Relaxed structures: Im-3m Na(110) on P63/mmc Zn(10-10)

6 cells of Na(110) on 6 of Zn(10-10), with [1-13] along [2-42-3]; the film is strained by +3.1% and −2.6% in the plane and −0.7% along its normal. The learned potential PET-MAD placed the film on the substrate, for up to three pairs of terminations. DFT then relaxed up to 6 Å on each side of the interface, with the rest of the substrate held and the rest of the film rigid, and the same atoms of each slab alone.

The interface (Na24Zn72), relaxed in r2SCAN+rVV10:
96
Lattice="5.2555 4.7273 0 -5.2555 9.4546 0 0 0 38.4" pbc="T T F"
Zn -1.313 3.541 7.637
Zn 1.314 3.541 7.637
Zn -3.941 8.269 7.637
Zn -1.313 8.269 7.637
Zn 1.314 8.269 7.637
Zn -1.313 12.996 7.637
Zn -0.002 1.18 7.988
Zn -2.629 5.908 7.988
Zn -0.002 5.908 7.988
Zn 2.626 5.908 7.988
Zn -2.629 10.635 7.988
Zn -0.002 10.635 7.988
Zn -0.002 3.553 9.946
Zn 2.625 3.553 9.946
Zn -2.63 8.28 9.946
Zn -0.002 8.28 9.946
Zn 2.625 8.28 9.946
Zn -0.002 13.008 9.946
Zn 1.312 1.189 10.461
Zn -1.316 5.917 10.461
Zn 1.312 5.917 10.461
Zn 3.939 5.917 10.461
Zn -1.316 10.644 10.461
Zn 1.312 10.644 10.461
Zn -1.315 3.545 12.169
Zn 1.313 3.545 12.169
Zn 3.941 3.545 12.169
Zn -3.942 8.272 12.169
Zn -1.315 8.272 12.169
Zn 1.313 8.272 12.169
Zn 0 1.182 12.851
Zn -2.628 5.909 12.851
Zn 0 5.909 12.851
Zn 2.628 5.909 12.851
Zn -2.628 10.636 12.851
Zn 0 10.636 12.851
Zn 0 3.545 14.368
Zn 2.628 3.546 14.368
Zn -2.628 8.273 14.368
Zn 0 8.273 14.368
Zn 2.628 8.273 14.368
Zn 0 13 14.368
Zn 1.316 1.208 15.084
Zn 1.324 5.927 15.073
Zn 3.946 5.919 15.079
Zn -1.307 5.954 15.058
Zn -1.325 10.681 15.079
Zn 1.301 10.685 15.06
Zn -1.294 3.373 16.709
Zn 1.301 8.101 16.712
Zn 1.339 3.366 16.768
Zn -3.94 8.078 16.836
Zn -1.321 8.094 16.807
Zn -1.309 12.803 16.823
Zn -2.614 5.698 17.237
Zn 0.008 0.922 17.306
Zn 0.021 5.717 17.288
Zn 2.624 5.669 17.313
Zn -2.628 10.378 17.332
Zn -0.017 10.376 17.29
Zn 2.592 8.47 19.035
Zn -0.013 3.777 19.131
Zn 2.632 3.803 19.377
Zn -0.002 8.53 19.388
Zn 0.014 13.267 19.378
Zn -2.617 8.544 19.505
Zn 1.35 10.917 19.464
Zn 1.289 1.492 19.608
Zn -1.324 6.119 19.564
Zn 3.924 6.244 19.558
Zn -1.291 10.934 19.625
Zn 1.295 6.179 19.727
Na 2.5 8.248 21.916
Na 0.705 4.016 21.996
Na 4.139 4.909 22.167
Na -0.906 7.362 22.186
Na 0.712 11.4 22.233
Na -2.763 10.351 22.305
Na -1.884 5.307 25.031
Na 1.619 6.135 24.962
Na -0.123 2.171 25.056
Na -0.128 9.294 25.104
Na -1.89 12.435 25.118
Na -3.63 8.462 25.168
Na 0.746 4.149 28.034
Na 4.25 4.937 28.034
Na -1.005 7.3 28.034
Na 2.498 8.088 28.034
Na -2.757 10.452 28.034
Na 0.746 11.24 28.034
Na -0.129 2.183 30.967
Na -1.881 5.335 30.967
Na 1.623 6.122 30.967
Na -3.633 8.486 30.967
Na -0.129 9.274 30.967
Na -1.881 12.426 30.967

The strained slab of Im-3m Na(110) alone (Na24), relaxed in r2SCAN+rVV10:
24
Lattice="5.2555 4.7273 0 -5.2555 9.4546 0 0 0 22.4" pbc="T T F"
Na 0.752 4.173 6.798
Na 4.255 4.96 6.798
Na -1 7.324 6.798
Na 2.503 8.112 6.798
Na -2.752 10.476 6.798
Na 0.751 11.264 6.798
Na -0.124 2.203 9.735
Na -1.876 5.354 9.735
Na 1.627 6.142 9.735
Na -3.628 8.506 9.735
Na -0.124 9.294 9.735
Na -1.876 12.445 9.735
Na 0.753 4.167 12.668
Na 4.256 4.955 12.668
Na -0.999 7.319 12.668
Na 2.504 8.107 12.668
Na -2.751 10.47 12.668
Na 0.753 11.258 12.668
Na -0.123 2.202 15.601
Na -1.875 5.353 15.601
Na 1.629 6.141 15.601
Na -3.627 8.505 15.601
Na -0.123 9.293 15.601
Na -1.875 12.444 15.601
